Relaxed structures: P42/nmc HfO2(001) on Fd-3m C(100)

5 cells of HfO2(001) on 10 of C(100), with [120] along [01-2]; the film is strained by −0.1% and −0.1% in the plane and +0.2% along its normal. The learned potential PET-MAD placed the film on the substrate, for up to three pairs of terminations. DFT then relaxed up to 6 Å on each side of the interface, with the rest of the substrate held and the rest of the film rigid, and the same atoms of each slab alone.

The interface (160 C, 20 H, 35 Hf and 70 O atoms), relaxed in r2SCAN+rVV10:
285
Lattice="2.5165 7.5494 0 -7.5494 2.5165 0 0 0 46.08" pbc="T T F"
H -2.762 1.26 6.6
H -0.246 1.26 6.6
H -5.279 3.776 6.6
H -2.762 3.776 6.6
H -0.246 3.776 6.6
H -5.279 6.292 6.6
H -2.762 6.293 6.6
H -0.246 6.292 6.6
H -5.279 8.809 6.6
H -2.762 8.809 6.6
H -1.362 1.256 7.365
H -6.395 3.772 7.365
H -3.878 3.772 7.365
H -1.362 3.772 7.365
H 1.155 3.772 7.365
H -3.878 6.288 7.365
H -1.362 6.288 7.365
H 1.155 6.288 7.365
H -3.878 8.805 7.365
H -1.362 8.805 7.365
C -2.368 1.259 7.617
C 0.148 1.259 7.617
C -4.884 3.776 7.617
C -2.368 3.775 7.617
C 0.149 3.775 7.617
C -4.884 6.292 7.617
C -2.368 6.292 7.617
C 0.149 6.292 7.617
C -4.884 8.808 7.617
C -2.368 8.808 7.617
C -5.038 2.517 8.452
C -2.522 2.517 8.452
C -0.005 2.517 8.452
C -5.038 5.034 8.452
C -2.522 5.034 8.452
C -0.005 5.033 8.452
C -2.522 7.55 8.452
C -0.005 7.55 8.452
C 2.511 7.55 8.452
C -5.038 7.55 8.452
C -6.293 2.517 9.351
C -3.776 2.517 9.351
C -1.26 2.517 9.351
C -6.293 5.033 9.351
C -3.776 5.033 9.351
C -1.26 5.033 9.351
C 1.257 5.033 9.351
C -3.776 7.55 9.351
C -1.26 7.55 9.351
C 1.257 7.55 9.351
C -3.774 1.258 10.234
C -1.258 1.258 10.234
C -6.291 3.775 10.234
C -3.774 3.775 10.234
C -1.258 3.774 10.234
C 1.259 3.774 10.234
C -3.774 6.291 10.234
C -1.258 6.291 10.234
C 1.259 6.291 10.234
C -3.774 8.807 10.234
C -2.517 1.258 11.122
C 0 1.258 11.122
C -5.033 3.774 11.122
C -2.517 3.774 11.122
C 0 3.774 11.122
C -5.033 6.291 11.122
C -2.517 6.291 11.122
C 0 6.291 11.122
C -5.033 8.807 11.122
C -2.517 8.807 11.122
C 0 0 12.008
C -5.033 2.517 12.008
C -2.517 2.517 12.008
C 0 2.516 12.008
C -5.033 5.033 12.008
C -2.517 5.033 12.008
C 0 5.033 12.008
C -5.033 7.549 12.008
C -2.517 7.549 12.008
C 0 7.549 12.008
C -6.291 2.517 12.898
C -3.775 2.517 12.898
C -1.258 2.517 12.898
C -6.291 5.033 12.898
C -3.775 5.033 12.898
C -1.258 5.033 12.898
C 1.258 5.033 12.898
C -3.775 7.549 12.898
C -1.258 7.549 12.898
C 1.258 7.549 12.898
C -3.775 1.258 13.787
C -1.258 1.258 13.787
C -6.291 3.775 13.787
C -3.775 3.775 13.787
C -1.258 3.775 13.787
C 1.258 3.775 13.787
C -3.775 6.291 13.787
C -1.258 6.291 13.787
C 1.258 6.291 13.787
C -3.775 8.808 13.787
C -2.517 1.258 14.677
C 0 1.258 14.677
C -5.033 3.775 14.677
C -2.517 3.775 14.677
C 0 3.775 14.677
C -5.033 6.291 14.677
C -2.517 6.291 14.677
C 0 6.291 14.677
C -5.033 8.808 14.677
C -2.516 8.808 14.677
C 0 0 15.567
C -5.033 2.517 15.567
C -2.517 2.517 15.567
C 0 2.516 15.567
C -5.033 5.033 15.567
C -2.517 5.033 15.567
C 0 5.033 15.567
C -5.033 7.549 15.567
C -2.517 7.549 15.567
C 0 7.549 15.567
C -6.291 2.517 16.456
C -3.775 2.517 16.456
C -1.258 2.517 16.456
C -6.291 5.033 16.456
C -3.775 5.033 16.456
C -1.258 5.033 16.456
C 1.258 5.033 16.456
C -3.775 7.549 16.456
C -1.258 7.549 16.456
C 1.258 7.549 16.456
C -1.256 1.262 17.331
C -6.292 3.777 17.333
C -6.289 6.292 17.344
C -3.775 6.284 17.343
C 1.25 6.288 17.341
C -3.774 8.807 17.336
C -3.771 3.768 17.352
C -1.258 3.791 17.353
C -1.259 6.293 17.369
C -1.261 8.797 17.357
C -2.505 1.241 18.234
C -0.003 1.291 18.202
C -5.034 3.752 18.229
C 0.004 3.814 18.239
C -5.026 6.269 18.221
C -5.039 8.808 18.187
C -2.512 3.782 18.257
C -2.529 6.294 18.255
C 0.006 6.284 18.281
C -2.529 8.803 18.263
C 0.005 0.021 19.026
C -5.051 2.521 19.149
C -2.483 2.473 19.103
C 0.007 2.605 19.099
C -5.028 4.957 19.121
C -5.038 7.542 19.054
C 0.013 5.028 19.217
C -2.526 5.073 19.167
C -2.569 7.54 19.16
C 0.031 7.544 19.158
C -6.36 2.528 19.979
C -3.72 2.514 20.027
C -1.237 2.541 20.023
C 1.347 5.023 20.046
C -6.286 5.058 19.985
C -3.878 7.545 20.036
C -1.277 7.516 20.04
C 1.354 7.558 20.021
C -3.792 5.006 20.077
C -1.282 5.035 20.125
C -1.302 8.785 20.738
C -0.805 1.293 20.815
C -6.66 3.811 20.753
C -4.255 6.272 20.849
C 1.768 6.301 20.812
C -3.368 3.722 20.931
C -5.917 6.272 20.907
C -4.171 8.853 20.853
C -1.617 3.735 20.955
C -1.174 6.307 20.965
O -6.159 3.863 22.049
O -1.352 8.754 21.991
O -2.071 6.281 22.071
O -1.149 1.38 22.194
O 1.439 6.295 22.174
Hf 0.223 3.094 22.899
Hf -3.002 2.847 23
Hf -3.89 6.265 22.952
Hf -0.358 6.782 23.049
Hf -4.481 9.783 23.088
O -3.493 4.535 23.942
O -0.078 4.944 23.876
O -4.031 8.007 23.959
O -2.975 1.035 24.168
O 0.406 1.48 24.252
O -5.064 2.509 24.312
O -5.61 5.958 24.306
O -1.486 3.017 24.425
O -2.007 6.563 24.548
O 1.473 6.981 24.537
Hf -5.383 4.208 25.51
Hf -1.799 4.795 25.508
Hf -5.809 7.706 25.489
Hf -2.262 8.359 25.474
Hf -1.306 1.227 25.579
O -3.566 4.428 26.512
O -0.009 4.944 26.515
O -4.042 7.973 26.524
O -0.569 8.465 26.645
O -7.061 3.957 26.668
O -5.071 2.455 27.001
O -1.543 2.936 27.042
O -5.563 5.976 26.998
O -2.038 6.377 27.096
O 1.482 6.969 27.064
Hf -3.306 2.704 28.096
Hf 0.217 3.208 28.096
Hf -3.809 6.227 28.096
Hf -0.286 6.731 28.096
Hf -4.312 9.75 28.096
O 0.47 1.446 29.136
O -3.556 4.466 29.136
O -0.033 4.969 29.136
O -4.059 7.989 29.136
O -0.536 8.492 29.136
O -5.066 2.454 29.639
O -1.543 2.957 29.639
O -5.57 5.977 29.639
O -2.047 6.48 29.639
O 1.477 6.983 29.639
Hf -1.292 1.195 30.679
Hf -5.318 4.215 30.679
Hf -1.795 4.718 30.679
Hf 1.728 5.221 30.679
Hf -2.298 8.241 30.679
O 0.469 1.447 31.718
O -3.557 4.467 31.718
O -0.034 4.97 31.718
O -4.06 7.99 31.718
O -0.537 8.493 31.718
O -5.066 2.452 32.221
O -1.543 2.955 32.221
O -5.57 5.975 32.221
O -2.047 6.478 32.221
O 1.477 6.981 32.221
Hf -3.306 2.704 33.26
Hf 0.217 3.208 33.26
Hf -3.809 6.227 33.26
Hf -0.286 6.731 33.26
Hf -4.312 9.75 33.26
O 0.472 1.446 34.274
O -3.555 4.466 34.274
O -0.032 4.969 34.274
O -4.058 7.989 34.274
O -0.535 8.492 34.274
O -5.065 2.454 34.871
O -1.542 2.958 34.871
O -5.568 5.977 34.871
O -2.045 6.48 34.871
O 1.478 6.984 34.871
Hf -1.289 1.194 35.872
Hf -5.315 4.213 35.872
Hf -1.792 4.717 35.872
Hf 1.731 5.22 35.872
Hf -2.295 8.24 35.872
O 0.47 1.467 36.847
O -3.557 4.487 36.847
O -0.034 4.99 36.847
O -4.06 8.01 36.847
O -0.537 8.513 36.847
O -5.067 2.479 37.577
O -1.544 2.982 37.577
O -5.571 6.002 37.577
O -2.047 6.506 37.577
O 1.476 7.009 37.577
Hf -3.305 2.727 38.513
Hf 0.218 3.23 38.513
Hf -3.809 6.25 38.513
Hf -0.286 6.753 38.513
Hf -4.312 9.773 38.513
O 0.465 1.469 39.458
O -3.561 4.489 39.458
O -0.038 4.992 39.458
O -4.065 8.012 39.458
O -0.542 8.515 39.458

The strained slab of P42/nmc HfO2(001) alone (35 Hf and 70 O atoms), relaxed in r2SCAN+rVV10:
105
Lattice="2.5165 7.5494 0 -7.5494 2.5165 0 0 0 30.72" pbc="T T F"
O -5.054 2.057 6.594
O -1.531 2.56 6.594
O -5.557 5.58 6.595
O -2.034 6.083 6.596
O 1.49 6.586 6.595
Hf -3.298 2.307 7.534
Hf 0.224 2.809 7.534
Hf -3.802 5.829 7.536
Hf -0.278 6.333 7.536
Hf -4.304 9.353 7.535
O -7.053 3.567 8.469
O -3.529 4.07 8.468
O -0.006 4.573 8.469
O -4.033 7.594 8.469
O -0.512 8.097 8.468
O -5.011 2.061 9.2
O -1.487 2.564 9.2
O -5.511 5.584 9.2
O -1.99 6.087 9.201
O 1.53 6.59 9.2
Hf -1.166 0.814 10.173
Hf -5.192 3.833 10.173
Hf -1.669 4.336 10.173
Hf -5.695 7.356 10.172
Hf -2.172 7.86 10.172
O -6.958 3.568 11.174
O -3.435 4.071 11.174
O 0.088 4.574 11.174
O -3.938 7.594 11.174
O -0.416 8.097 11.174
O -4.94 2.058 11.767
O -1.417 2.561 11.767
O -5.443 5.58 11.767
O -1.92 6.082 11.767
O 1.603 6.587 11.767
Hf -3.179 2.318 12.78
Hf 0.344 2.821 12.78
Hf -3.682 5.841 12.78
Hf -0.159 6.344 12.78
Hf -4.186 9.364 12.78
O -6.953 3.576 13.82
O -3.43 4.079 13.82
O 0.094 4.582 13.82
O -3.933 7.602 13.82
O -0.41 8.105 13.82
O -4.94 2.067 14.323
O -1.417 2.57 14.323
O -5.443 5.59 14.323
O -1.92 6.093 14.323
O 1.603 6.597 14.323
Hf -1.165 0.808 15.363
Hf -5.191 3.828 15.363
Hf -1.668 4.331 15.363
Hf -5.695 7.351 15.363
Hf -2.172 7.854 15.363
O -6.953 3.577 16.402
O -3.43 4.08 16.402
O 0.093 4.584 16.402
O -3.934 7.603 16.402
O -0.41 8.107 16.402
O -4.94 2.065 16.906
O -1.417 2.569 16.906
O -5.443 5.588 16.906
O -1.92 6.092 16.906
O 1.603 6.595 16.906
Hf -3.179 2.318 17.944
Hf 0.344 2.821 17.944
Hf -3.682 5.841 17.944
Hf -0.159 6.344 17.944
Hf -4.186 9.364 17.944
O -6.951 3.576 18.959
O -3.428 4.08 18.959
O 0.095 4.583 18.959
O -3.931 7.602 18.959
O -0.408 8.106 18.959
O -4.938 2.068 19.556
O -1.415 2.571 19.556
O -5.442 5.591 19.556
O -1.919 6.094 19.556
O 1.604 6.597 19.556
Hf -1.162 0.807 20.556
Hf -5.188 3.827 20.556
Hf -1.665 4.33 20.556
Hf -5.692 7.35 20.556
Hf -2.168 7.853 20.556
O -6.953 3.597 21.531
O -3.43 4.1 21.531
O 0.093 4.604 21.531
O -3.933 7.623 21.531
O -0.41 8.127 21.531
O -4.941 2.093 22.261
O -1.418 2.596 22.261
O -5.444 5.616 22.261
O -1.921 6.119 22.261
O 1.602 6.622 22.261
Hf -3.179 2.34 23.197
Hf 0.344 2.844 23.197
Hf -3.682 5.863 23.197
Hf -0.159 6.367 23.197
Hf -4.186 9.386 23.197
O -6.958 3.599 24.142
O -3.435 4.102 24.142
O 0.088 4.606 24.142
O -3.938 7.625 24.142
O -0.415 8.129 24.142
